Relaxed structures: F-43m InP(100) on P3121 Te(10-10)

6 cells of InP(100) on 4 of Te(10-10), with [010] along [0001]; the film is strained by +1.2% and +1.1% in the plane and −1.3% along its normal. The learned potential PET-MAD placed the film on the substrate, for up to three pairs of terminations. DFT then relaxed up to 6 Å on each side of the interface, with the rest of the substrate held and the rest of the film rigid, and the same atoms of each slab alone.

The interface (48 In, 48 P and 72 Te atoms), relaxed in r2SCAN+rVV10:
168
Lattice="0 5.9503 0 -17.8663 0 0 0 0 60.48" pbc="T T F"
Te -15.118 5.838 6.932
Te -10.651 5.838 6.932
Te -6.184 5.838 6.932
Te -1.718 5.838 6.932
Te -16.798 1.902 7.845
Te -12.331 1.902 7.845
Te -7.864 1.902 7.845
Te -3.398 1.902 7.845
Te -15.049 3.876 8.957
Te -10.583 3.876 8.957
Te -6.116 3.876 8.957
Te -1.65 3.876 8.957
Te -17.294 5.936 10.853
Te -12.827 5.936 10.853
Te -8.361 5.936 10.853
Te -3.894 5.936 10.853
Te -14.585 1.983 11.866
Te -10.118 1.983 11.866
Te -5.651 1.983 11.866
Te -1.185 1.983 11.866
Te -17.274 3.967 12.892
Te -12.807 3.967 12.892
Te -8.341 3.967 12.892
Te -3.874 3.967 12.892
Te -15.041 0 14.708
Te -10.574 0 14.708
Te -6.107 0 14.708
Te -1.641 0 14.708
Te -16.818 1.983 15.734
Te -12.351 1.983 15.734
Te -7.885 1.983 15.734
Te -3.418 1.983 15.734
Te -15.041 3.967 16.761
Te -10.574 3.967 16.761
Te -6.107 3.967 16.761
Te -1.641 3.967 16.761
Te -17.274 0 18.576
Te -12.807 0 18.576
Te -8.341 0 18.576
Te -3.874 0 18.576
Te -14.585 1.983 19.603
Te -10.118 1.983 19.603
Te -5.651 1.983 19.603
Te -1.185 1.983 19.603
Te -17.274 3.967 20.629
Te -12.807 3.967 20.629
Te -8.341 3.967 20.629
Te -3.874 3.967 20.629
Te -15.041 0 22.445
Te -10.574 0 22.445
Te -6.107 0 22.445
Te -1.641 0 22.445
Te -16.818 1.983 23.471
Te -12.351 1.983 23.471
Te -7.885 1.983 23.471
Te -3.418 1.983 23.471
Te -10.483 3.9 24.418
Te -14.952 3.926 24.452
Te -1.724 4.023 24.518
Te -6.246 4.111 24.61
Te -12.869 5.383 26.392
Te -16.999 5.48 26.384
Te -4.839 0.256 26.582
Te -10.357 0.751 26.761
Te -14.896 1.279 27.204
Te -1.439 0.659 27.846
Te -6.851 1.531 27.815
Te -17.351 3.005 28.536
Te -11.276 2.409 28.766
Te -3.606 3.772 29.503
Te -14.964 4.223 29.719
Te -8.804 4.517 29.749
P -12.585 0.661 29.963
P -0.358 1.119 30.038
P -7.024 0.472 30.076
In -4.953 5.331 31.313
In -2.097 2.478 31.396
In -13.794 2.303 31.479
In -7.908 2.436 31.519
In -16.821 5.4 31.457
In -10.91 5.553 31.511
P -3.513 0.905 32.841
P -15.396 0.969 32.945
P -12.358 3.916 32.885
P -6.387 3.912 32.925
P -0.508 3.918 32.851
P -9.419 1.014 32.993
In -13.872 5.4 34.349
In -1.985 5.422 34.331
In -4.921 2.406 34.364
In -16.891 2.47 34.366
In -10.933 2.47 34.406
In -7.908 5.398 34.361
P -12.395 0.952 35.815
P -6.439 0.952 35.815
P -0.484 0.952 35.815
P -15.373 3.927 35.815
P -9.417 3.927 35.815
P -3.462 3.927 35.815
In -13.884 2.439 37.267
In -7.928 2.439 37.267
In -1.973 2.439 37.267
In -16.861 5.414 37.267
In -10.906 5.414 37.267
In -4.95 5.414 37.267
P -15.373 0.952 38.719
P -9.417 0.952 38.719
P -3.462 0.952 38.719
P -12.395 3.927 38.719
P -6.439 3.927 38.719
P -0.484 3.927 38.719
In -16.861 2.439 40.171
In -10.906 2.439 40.171
In -4.95 2.439 40.171
In -13.884 5.414 40.171
In -7.928 5.414 40.171
In -1.973 5.414 40.171
P -12.395 0.952 41.622
P -6.439 0.952 41.622
P -0.484 0.952 41.622
P -15.373 3.927 41.622
P -9.417 3.927 41.622
P -3.462 3.927 41.622
In -13.884 2.439 43.074
In -7.928 2.439 43.074
In -1.973 2.439 43.074
In -16.861 5.414 43.074
In -10.906 5.414 43.074
In -4.95 5.414 43.074
P -15.373 0.952 44.526
P -9.417 0.952 44.526
P -3.462 0.952 44.526
P -12.395 3.927 44.526
P -6.439 3.927 44.526
P -0.484 3.927 44.526
In -16.861 2.439 45.978
In -10.906 2.439 45.978
In -4.95 2.439 45.978
In -13.884 5.414 45.978
In -7.928 5.414 45.978
In -1.973 5.414 45.978
P -12.395 0.952 47.43
P -6.439 0.952 47.43
P -0.484 0.952 47.43
P -15.373 3.927 47.43
P -9.417 3.927 47.43
P -3.462 3.927 47.43
In -13.864 2.424 48.881
In -7.909 2.424 48.881
In -1.953 2.424 48.881
In -16.876 5.436 48.876
In -10.92 5.436 48.876
In -4.965 5.436 48.876
P -15.382 0.96 50.357
P -9.426 0.96 50.357
P -3.471 0.96 50.357
P -12.395 3.936 50.355
P -6.44 3.936 50.355
P -0.484 3.936 50.355
In -16.522 2.801 51.734
In -10.567 2.801 51.734
In -4.611 2.801 51.734
In -14.239 5.077 51.73
In -8.283 5.077 51.73
In -2.328 5.077 51.73
P -15.329 3.891 53.55
P -9.374 3.891 53.55
P -3.418 3.891 53.55

The strained slab of F-43m InP(100) alone (48 In and 48 P atoms), relaxed in r2SCAN+rVV10:
96
Lattice="0 5.9503 0 -17.8663 0 0 0 0 38.4" pbc="T T F"
P -12.571 0.761 7.281
P -6.581 0.795 7.273
P -0.638 0.779 7.276
In -13.487 2.117 9.068
In -7.529 2.117 9.068
In -1.575 2.114 9.068
In -17.165 5.793 9.065
In -11.212 5.795 9.065
In -5.256 5.795 9.065
P -15.348 0.981 10.464
P -9.392 0.982 10.461
P -3.436 0.98 10.464
P -12.343 3.933 10.464
P -6.39 3.936 10.464
P -0.434 3.933 10.464
In -16.834 2.447 11.947
In -10.878 2.447 11.947
In -4.923 2.448 11.947
In -13.881 5.397 11.923
In -7.927 5.398 11.924
In -1.97 5.397 11.924
P -12.378 0.947 13.39
P -6.422 0.947 13.39
P -0.467 0.947 13.39
P -15.355 3.922 13.39
P -9.4 3.922 13.39
P -3.444 3.922 13.39
In -13.867 2.435 14.842
In -7.911 2.435 14.842
In -1.956 2.435 14.842
In -16.844 5.41 14.842
In -10.889 5.41 14.842
In -4.933 5.41 14.842
P -15.355 0.947 16.294
P -9.4 0.947 16.294
P -3.444 0.947 16.294
P -12.378 3.922 16.294
P -6.422 3.922 16.294
P -0.467 3.922 16.294
In -16.844 2.435 17.745
In -10.889 2.435 17.745
In -4.933 2.435 17.745
In -13.867 5.41 17.745
In -7.911 5.41 17.745
In -1.956 5.41 17.745
P -12.378 0.947 19.197
P -6.422 0.947 19.197
P -0.467 0.947 19.197
P -15.355 3.922 19.197
P -9.4 3.922 19.197
P -3.444 3.922 19.197
In -13.867 2.435 20.649
In -7.911 2.435 20.649
In -1.956 2.435 20.649
In -16.844 5.41 20.649
In -10.889 5.41 20.649
In -4.933 5.41 20.649
P -15.355 0.947 22.101
P -9.4 0.947 22.101
P -3.444 0.947 22.101
P -12.378 3.922 22.101
P -6.422 3.922 22.101
P -0.467 3.922 22.101
In -16.844 2.435 23.553
In -10.889 2.435 23.553
In -4.933 2.435 23.553
In -13.867 5.41 23.553
In -7.911 5.41 23.553
In -1.956 5.41 23.553
P -12.378 0.947 25.005
P -6.422 0.947 25.005
P -0.467 0.947 25.005
P -15.355 3.922 25.005
P -9.4 3.922 25.005
P -3.444 3.922 25.005
In -13.847 2.419 26.456
In -7.892 2.419 26.456
In -1.936 2.419 26.456
In -16.859 5.431 26.451
In -10.903 5.431 26.451
In -4.948 5.431 26.451
P -15.365 0.956 27.932
P -9.409 0.956 27.932
P -3.454 0.956 27.932
P -12.378 3.932 27.93
P -6.423 3.932 27.93
P -0.467 3.932 27.93
In -16.505 2.796 29.309
In -10.55 2.796 29.309
In -4.594 2.796 29.309
In -14.222 5.072 29.305
In -8.266 5.072 29.305
In -2.311 5.072 29.305
P -15.312 3.886 31.125
P -9.357 3.886 31.125
P -3.401 3.886 31.125

The interface (48 In, 48 P and 72 Te atoms), relaxed in r2SCAN+rVV10:
168
Lattice="0 5.9503 0 -17.8663 0 0 0 0 60.48" pbc="T T F"
Te -15.118 5.838 7.798
Te -10.651 5.838 7.798
Te -6.184 5.838 7.798
Te -1.718 5.838 7.798
Te -16.798 1.902 8.71
Te -12.331 1.902 8.71
Te -7.864 1.902 8.71
Te -3.398 1.902 8.71
Te -15.049 3.876 9.822
Te -10.583 3.876 9.822
Te -6.116 3.876 9.822
Te -1.65 3.876 9.822
Te -17.294 5.936 11.718
Te -12.827 5.936 11.718
Te -8.361 5.936 11.718
Te -3.894 5.936 11.718
Te -14.585 1.983 12.732
Te -10.118 1.983 12.732
Te -5.651 1.983 12.732
Te -1.185 1.983 12.732
Te -17.274 3.967 13.758
Te -12.807 3.967 13.758
Te -8.341 3.967 13.758
Te -3.874 3.967 13.758
Te -15.041 0 15.574
Te -10.574 0 15.574
Te -6.107 0 15.574
Te -1.641 0 15.574
Te -16.818 1.983 16.6
Te -12.351 1.983 16.6
Te -7.885 1.983 16.6
Te -3.418 1.983 16.6
Te -15.041 3.967 17.626
Te -10.574 3.967 17.626
Te -6.107 3.967 17.626
Te -1.641 3.967 17.626
Te -17.274 0 19.442
Te -12.807 0 19.442
Te -8.341 0 19.442
Te -3.874 0 19.442
Te -14.585 1.983 20.468
Te -10.118 1.983 20.468
Te -5.651 1.983 20.468
Te -1.185 1.983 20.468
Te -17.274 3.967 21.494
Te -12.807 3.967 21.494
Te -8.341 3.967 21.494
Te -3.874 3.967 21.494
Te -15.041 0 23.31
Te -10.574 0 23.31
Te -6.107 0 23.31
Te -1.641 0 23.31
Te -16.818 1.983 24.336
Te -12.351 1.983 24.336
Te -7.885 1.983 24.336
Te -3.418 1.983 24.336
Te -10.557 3.969 25.272
Te -6.105 3.952 25.33
Te -15.162 4.026 25.366
Te -1.74 4.017 25.419
Te -4.077 5.907 27.246
Te -17.522 0.358 27.353
Te -8.305 5.504 27.715
Te -14.083 0.059 28.113
Te -10.326 1.428 28.061
Te -6.202 1.492 28.391
Te -12.069 4.098 28.563
Te -16.309 4.246 28.94
Te -4.025 3.91 29.247
Te -0.792 2.078 29.267
In -11.516 0.301 30.513
Te -8.666 3.247 30.543
Te -13.791 2.733 30.616
In -5.361 5.902 30.806
In -17.447 0.129 31.052
P -3.869 1.65 31.882
P -1.183 4.393 31.939
P -9.892 1.599 32.117
P -7.06 4.47 32.121
P -12.871 4.621 32.141
P -15.779 1.633 32.212
In -2.527 0.056 33.433
In -5.383 2.924 33.469
In -17.501 3.12 33.509
In -8.418 0.087 33.59
In -11.4 3.077 33.586
In -14.474 0.039 33.654
P -1.036 1.528 34.967
P -12.901 1.554 34.991
P -6.944 1.579 35.001
P -15.942 4.481 35.033
P -4.012 4.526 34.956
P -9.927 4.56 35.013
In -17.392 0.064 36.448
In -11.437 0.064 36.448
In -5.482 0.064 36.448
In -14.415 3.039 36.448
In -8.459 3.039 36.448
In -2.504 3.039 36.448
P -15.904 1.551 37.9
P -9.948 1.551 37.9
P -3.993 1.551 37.9
P -12.926 4.527 37.9
P -6.97 4.527 37.9
P -1.015 4.527 37.9
In -14.415 0.064 39.352
In -8.459 0.064 39.352
In -2.504 0.064 39.352
In -17.392 3.039 39.352
In -11.437 3.039 39.352
In -5.482 3.039 39.352
P -12.926 1.551 40.804
P -6.97 1.551 40.804
P -1.015 1.551 40.804
P -15.904 4.527 40.804
P -9.948 4.527 40.804
P -3.993 4.527 40.804
In -17.392 0.064 42.256
In -11.437 0.064 42.256
In -5.482 0.064 42.256
In -14.415 3.039 42.256
In -8.459 3.039 42.256
In -2.504 3.039 42.256
P -15.904 1.551 43.707
P -9.948 1.551 43.707
P -3.993 1.551 43.707
P -12.926 4.527 43.707
P -6.97 4.527 43.707
P -1.015 4.527 43.707
In -14.415 0.064 45.159
In -8.459 0.064 45.159
In -2.504 0.064 45.159
In -17.392 3.039 45.159
In -11.437 3.039 45.159
In -5.482 3.039 45.159
P -12.926 1.551 46.611
P -6.97 1.551 46.611
P -1.015 1.551 46.611
P -15.904 4.527 46.611
P -9.948 4.527 46.611
P -3.993 4.527 46.611
In -17.392 0.064 48.063
In -11.437 0.064 48.063
In -5.482 0.064 48.063
In -14.415 3.039 48.063
In -8.459 3.039 48.063
In -2.504 3.039 48.063
P -15.901 1.558 49.508
P -9.945 1.558 49.508
P -3.99 1.558 49.508
P -12.935 4.524 49.506
P -6.98 4.524 49.506
P -1.024 4.524 49.506
In -14.414 0.07 50.976
In -8.459 0.07 50.976
In -2.503 0.07 50.976
In -17.394 3.046 50.975
In -11.438 3.046 50.975
In -5.483 3.046 50.975
P -12.732 1.365 52.512
P -6.776 1.365 52.512
P -0.821 1.365 52.512
P -16.109 4.735 52.512
P -10.154 4.735 52.512
P -4.198 4.735 52.512
In -14.425 3.048 52.704
In -8.47 3.048 52.704
In -2.514 3.048 52.704

The strained slab of F-43m InP(100) alone (48 In and 48 P atoms), relaxed in r2SCAN+rVV10:
96
Lattice="0 5.9503 0 -17.8663 0 0 0 0 34.56" pbc="T T F"
In -17.396 0.062 6.771
In -11.44 0.062 6.772
In -5.485 0.063 6.771
P -15.714 1.744 7.006
P -9.758 1.743 7.007
P -3.803 1.745 7.006
P -13.123 4.331 7.007
P -7.167 4.332 7.005
P -1.213 4.331 7.006
In -14.419 0.061 8.551
In -8.463 0.061 8.551
In -2.508 0.062 8.55
In -17.397 3.037 8.551
In -11.441 3.036 8.552
In -5.486 3.038 8.551
P -12.927 1.545 10.021
P -6.971 1.546 10.021
P -1.016 1.545 10.021
P -15.908 4.524 10.021
P -9.952 4.524 10.021
P -3.997 4.524 10.021
In -17.396 0.058 11.471
In -11.441 0.058 11.471
In -5.485 0.058 11.471
In -14.418 3.033 11.471
In -8.463 3.033 11.471
In -2.507 3.033 11.471
P -15.907 1.546 12.923
P -9.952 1.546 12.923
P -3.996 1.546 12.923
P -12.93 4.521 12.923
P -6.974 4.521 12.923
P -1.019 4.521 12.923
In -14.418 0.058 14.375
In -8.463 0.058 14.375
In -2.507 0.058 14.375
In -17.396 3.033 14.375
In -11.441 3.033 14.375
In -5.485 3.033 14.375
P -12.93 1.546 15.826
P -6.974 1.546 15.826
P -1.019 1.546 15.826
P -15.907 4.521 15.826
P -9.952 4.521 15.826
P -3.996 4.521 15.826
In -17.396 0.058 17.278
In -11.441 0.058 17.278
In -5.485 0.058 17.278
In -14.418 3.033 17.278
In -8.463 3.033 17.278
In -2.507 3.033 17.278
P -15.907 1.546 18.73
P -9.952 1.546 18.73
P -3.996 1.546 18.73
P -12.93 4.521 18.73
P -6.974 4.521 18.73
P -1.019 4.521 18.73
In -14.418 0.058 20.182
In -8.463 0.058 20.182
In -2.507 0.058 20.182
In -17.396 3.033 20.182
In -11.441 3.033 20.182
In -5.485 3.033 20.182
P -12.93 1.546 21.634
P -6.974 1.546 21.634
P -1.019 1.546 21.634
P -15.907 4.521 21.634
P -9.952 4.521 21.634
P -3.996 4.521 21.634
In -17.396 0.058 23.086
In -11.441 0.058 23.086
In -5.485 0.058 23.086
In -14.418 3.033 23.086
In -8.463 3.033 23.086
In -2.507 3.033 23.086
P -15.904 1.552 24.531
P -9.949 1.552 24.531
P -3.993 1.552 24.531
P -12.939 4.519 24.528
P -6.983 4.519 24.528
P -1.028 4.519 24.528
In -14.418 0.064 25.999
In -8.462 0.064 25.999
In -2.507 0.064 25.999
In -17.398 3.041 25.997
In -11.442 3.041 25.997
In -5.487 3.041 25.997
P -12.735 1.359 27.535
P -6.78 1.359 27.535
P -0.825 1.359 27.535
P -16.113 4.73 27.535
P -10.157 4.73 27.535
P -4.202 4.73 27.535
In -14.429 3.042 27.727
In -8.473 3.042 27.727
In -2.518 3.042 27.727
